Relaxed structures: AgCdGaTe3

Films of AgCdGaTe3 with (010) faces were cut to different thicknesses. Each has the bulk's composition, and bare surfaces. Indices refer to the conventional cell of the ordered crystal (Cm). The in-plane lattice was held at the bulk's, and all atoms relaxed.

AgCdGaTe3 (Cm), relaxed in HSE06:
{"group": "Cm", "cell": {"a": 14.934, "b": 4.47, "c": 6.471, "beta": 115.67}, "sites": [["Ag", "2a", 0.0003, 0, 0.0029], ["Cd", "2a", 0.3281, 0, 0.3351], ["Ga", "2a", 0.1601, 0.5, 0.6833], ["Te", "2a", 0.0017, 0.5, 0.7505], ["Te", "2a", 0.1607, 0, 0.4424], ["Te", "2a", 0.3245, 0.5, 0.0643]]}

AgCdGaTe3 (Cm), relaxed in PBEsol:
{"group": "Cm", "cell": {"a": 14.752, "b": 4.445, "c": 6.358, "beta": 115.5}, "sites": [["Ag", "2a", 0.4999, 0.5, 0.0012], ["Cd", "2a", 0.3281, 0, 0.3358], ["Ga", "2a", 0.1603, 0.5, 0.6823], ["Te", "2a", 0.001, 0.5, 0.7564], ["Te", "2a", 0.1588, 0, 0.436], ["Te", "2a", 0.3272, 0.5, 0.0668]]}

AgCdGaTe3 (Cm), relaxed in r2SCAN+D3(BJ):
{"group": "Cm", "cell": {"a": 14.81, "b": 4.436, "c": 6.419, "beta": 115.64}, "sites": [["Ag", "2a", 0.0005, 0, 0.0037], ["Cd", "2a", 0.3279, 0, 0.3353], ["Ga", "2a", 0.1601, 0.5, 0.6828], ["Te", "2a", 0.0015, 0.5, 0.7522], ["Te", "2a", 0.16, 0, 0.4403], ["Te", "2a", 0.3253, 0.5, 0.0642]]}

The (010) surface of AgCdGaTe3 (Cm), 4.4 Å film, relaxed in HSE06:
12
Lattice="13.4607 0.0028 0 -0.0022 6.4707 0 0 0 15.2223" pbc="T T F"
Te 0.063 1.885 6.15
Te 4.344 1.892 6.255
Te 8.885 1.624 6.415
Ga 2.169 2.919 7.171
Cd 11.216 2.918 7.301
Ag 6.637 2.985 7.359
Cd 4.484 6.152 7.921
Ag 13.367 6.222 7.863
Ga 8.898 6.155 8.051
Te 2.154 4.858 8.808
Te 11.073 5.128 8.968
Te 6.793 5.121 9.072

The (010) surface of AgCdGaTe3 (Cm), 4.4 Å film, relaxed in PBEsol:
12
Lattice="13.315 0 0 -0.0035 6.3579 0 0 0 15.2223" pbc="T T F"
Te 0.058 1.826 6.108
Te 4.338 1.86 6.269
Te 8.752 1.623 6.423
Ga 2.143 2.862 7.166
Cd 11.104 2.848 7.289
Ag 6.556 2.948 7.388
Ag 13.212 6.127 7.834
Cd 4.444 6.027 7.933
Ga 8.799 6.041 8.056
Te 2.093 4.802 8.799
Te 10.993 5.039 8.954
Te 6.714 5.005 9.115

The (010) surface of AgCdGaTe3 (Cm), 4.4 Å film, relaxed in r2SCAN:
12
Lattice="13.4355 -0.0004 0 -0.0037 6.4541 0 0 0 15.2223" pbc="T T F"
Te 0.065 1.879 6.12
Te 4.351 1.891 6.256
Te 8.852 1.624 6.439
Ga 2.165 2.906 7.157
Cd 11.205 2.896 7.309
Ag 6.611 2.981 7.395
Ag 13.327 6.208 7.828
Cd 4.485 6.123 7.913
Ga 8.881 6.133 8.065
Te 2.132 4.851 8.783
Te 11.067 5.118 8.967
Te 6.78 5.106 9.103

The (010) surface of AgCdGaTe3 (Cm), 4.4 Å film, relaxed in r2SCAN+D3(BJ):
12
Lattice="13.3523 -0.0022 0 -0.0046 6.4182 0 0 0 15.2223" pbc="T T F"
Te 0.056 1.869 6.088
Te 4.335 1.879 6.234
Te 8.793 1.603 6.438
Ga 2.15 2.888 7.138
Cd 11.136 2.881 7.314
Ag 6.571 2.974 7.407
Ag 13.245 6.182 7.816
Cd 4.458 6.091 7.908
Ga 8.824 6.096 8.084
Te 2.115 4.813 8.785
Te 11.008 5.087 8.988
Te 6.73 5.077 9.134

The (010) surface of AgCdGaTe3 (Cm), 6.7 Å film, relaxed in HSE06:
18
Lattice="13.4607 0.0028 0 -0.0022 6.4707 0 0 0 17.4446" pbc="T T F"
Te 0.052 1.7 6.198
Te 4.291 1.649 6.263
Te 8.923 1.386 6.428
Ga 2.175 2.836 6.996
Ag 6.671 2.88 7.027
Cd 11.121 2.96 6.968
Ga 8.887 0.12 8.722
Cd 4.556 0.273 8.722
Ag 13.423 0.455 8.722
Te 2.137 4.817 8.722
Te 6.763 5.041 8.722
Te 11.172 5.14 8.722
Ga 2.175 2.836 10.448
Ag 6.671 2.88 10.417
Cd 11.121 2.96 10.476
Te 8.923 1.386 11.016
Te 4.291 1.649 11.181
Te 0.052 1.7 11.246

The (010) surface of AgCdGaTe3 (Cm), 6.7 Å film, relaxed in PBEsol:
18
Lattice="13.315 0 0 -0.0035 6.3579 0 0 0 17.4446" pbc="T T F"
Te 0.043 1.643 6.214
Te 4.251 1.617 6.271
Te 8.806 1.37 6.437
Ga 2.144 2.8 7.046
Cd 11.005 2.893 7.03
Ag 6.569 2.748 7.139
Ga 8.803 0.107 8.722
Cd 4.514 0.294 8.722
Ag 0.01 0.519 8.722
Te 2.097 4.82 8.722
Te 6.678 4.927 8.722
Te 11.115 5.092 8.722
Ag 6.569 2.748 10.305
Ga 2.144 2.8 10.399
Cd 11.005 2.893 10.415
Te 8.806 1.37 11.008
Te 0.043 1.643 11.231
Te 4.251 1.617 11.173

The (010) surface of AgCdGaTe3 (Cm), 6.7 Å film, relaxed in r2SCAN:
18
Lattice="13.4355 -0.0004 0 -0.0037 6.4541 0 0 0 17.4446" pbc="T T F"
Te 0.054 1.696 6.183
Te 4.281 1.647 6.259
Te 8.9 1.38 6.434
Ga 2.17 2.832 7.009
Cd 11.103 2.939 6.999
Ag 6.642 2.81 7.124
Ga 8.885 0.105 8.722
Cd 4.547 0.285 8.722
Ag 13.398 0.542 8.722
Te 2.118 4.821 8.722
Te 6.749 5.028 8.722
Te 11.185 5.144 8.722
Ag 6.642 2.81 10.32
Ga 2.17 2.832 10.436
Cd 11.103 2.939 10.446
Te 8.9 1.38 11.011
Te 4.281 1.647 11.185
Te 0.054 1.696 11.261

The (010) surface of AgCdGaTe3 (Cm), 6.7 Å film, relaxed in r2SCAN+D3(BJ):
18
Lattice="13.3523 -0.0022 0 -0.0046 6.4182 0 0 0 17.4446" pbc="T T F"
Te 0.049 1.679 6.177
Te 4.255 1.626 6.253
Te 8.844 1.361 6.428
Ga 2.155 2.817 7.009
Cd 11.03 2.929 7
Ag 6.6 2.794 7.126
Ga 8.834 0.106 8.722
Cd 4.513 0.291 8.722
Ag 13.33 0.555 8.722
Te 2.102 4.799 8.722
Te 6.703 4.998 8.722
Te 11.127 5.12 8.722
Ag 6.6 2.794 10.318
Ga 2.155 2.817 10.436
Cd 11.03 2.929 10.444
Te 8.844 1.361 11.016
Te 4.255 1.626 11.192
Te 0.049 1.679 11.268

The (010) surface of AgCdGaTe3 (Cm), 8.9 Å film, relaxed in HSE06:
24
Lattice="13.4607 0.0028 0 -0.0022 6.4707 0 0 0 19.6668" pbc="T T F"
Te 0.08 1.765 6.108
Te 4.264 1.675 6.218
Te 8.916 1.381 6.416
Ag 6.641 2.823 7.046
Ga 2.168 2.823 7.109
Cd 11.167 2.847 7.094
Ag 13.446 0.242 8.46
Cd 4.495 0.127 8.55
Ga 8.874 6.449 8.587
Te 2.15 4.784 8.831
Te 6.756 4.944 8.79
Te 11.131 5.058 8.781
Te 8.881 1.55 10.836
Te 0.026 1.707 10.877
Te 4.402 1.821 10.886
Ga 2.145 3.212 11.08
Cd 11.224 3.364 11.117
Ag 6.715 3.476 11.207
Cd 4.436 6.081 12.573
Ga 8.897 6.06 12.558
Ag 13.37 6.06 12.621
Te 2.185 4.615 13.251
Te 10.993 4.911 13.449
Te 6.81 5.002 13.559

The (010) surface of AgCdGaTe3 (Cm), 8.9 Å film, relaxed in PBEsol:
24
Lattice="13.315 0 0 -0.0035 6.3579 0 0 0 19.6668" pbc="T T F"
Te 0.066 1.709 6.109
Te 4.235 1.617 6.256
Te 8.799 1.375 6.415
Ag 6.549 2.715 7.125
Cd 11.049 2.783 7.148
Ga 2.136 2.753 7.164
Ag 0.01 0.291 8.454
Cd 4.449 0.125 8.599
Ga 8.774 6.349 8.594
Te 2.096 4.749 8.848
Te 6.678 4.817 8.809
Te 11.058 5.009 8.781
Te 8.755 1.57 10.819
Te 0.022 1.639 10.858
Te 4.403 1.83 10.885
Ga 2.119 3.17 11.073
Cd 11.105 3.304 11.068
Ag 6.665 3.47 11.213
Ga 8.792 5.932 12.503
Ag 13.204 5.893 12.542
Cd 4.39 5.962 12.519
Te 2.139 4.554 13.251
Te 10.891 4.796 13.411
Te 6.722 4.888 13.558

The (010) surface of AgCdGaTe3 (Cm), 8.9 Å film, relaxed in r2SCAN:
24
Lattice="13.4355 -0.0004 0 -0.0037 6.4541 0 0 0 19.6668" pbc="T T F"
Te 0.078 1.76 6.089
Te 4.26 1.668 6.214
Te 8.893 1.374 6.424
Ga 2.161 2.809 7.11
Ag 6.616 2.766 7.108
Cd 11.152 2.819 7.132
Ag 13.426 0.283 8.453
Cd 4.487 0.133 8.557
Ga 8.858 6.434 8.6
Te 2.131 4.783 8.82
Te 6.742 4.921 8.79
Te 11.127 5.059 8.783
Te 8.85 1.555 10.846
Te 0.026 1.694 10.876
Te 4.411 1.832 10.884
Ga 2.142 3.207 11.067
Cd 11.203 3.359 11.11
Ag 6.706 3.51 11.214
Cd 4.432 6.046 12.535
Ga 8.877 6.036 12.557
Ag 13.332 5.993 12.559
Te 2.173 4.602 13.243
Te 10.976 4.895 13.453
Te 6.794 4.987 13.578

The (010) surface of AgCdGaTe3 (Cm), 8.9 Å film, relaxed in r2SCAN+D3(BJ):
24
Lattice="13.3523 -0.0022 0 -0.0046 6.4182 0 0 0 19.6668" pbc="T T F"
Te 0.068 1.755 6.071
Te 4.238 1.651 6.208
Te 8.837 1.356 6.428
Ag 6.575 2.749 7.133
Ga 2.145 2.789 7.108
Cd 11.08 2.806 7.152
Ag 13.35 0.288 8.432
Cd 4.456 0.129 8.551
Ga 8.803 6.4 8.609
Te 2.113 4.758 8.817
Te 6.698 4.888 8.814
Te 11.066 5.035 8.801
Te 8.791 1.548 10.85
Te 0.025 1.68 10.853
Te 4.392 1.827 10.865
Ga 2.129 3.192 11.058
Cd 11.13 3.337 11.116
Ag 6.671 3.498 11.235
Cd 4.402 6.016 12.515
Ag 13.249 5.957 12.534
Ga 8.819 5.997 12.559
Te 2.159 4.566 13.238
Te 10.912 4.859 13.459
Te 6.742 4.963 13.595
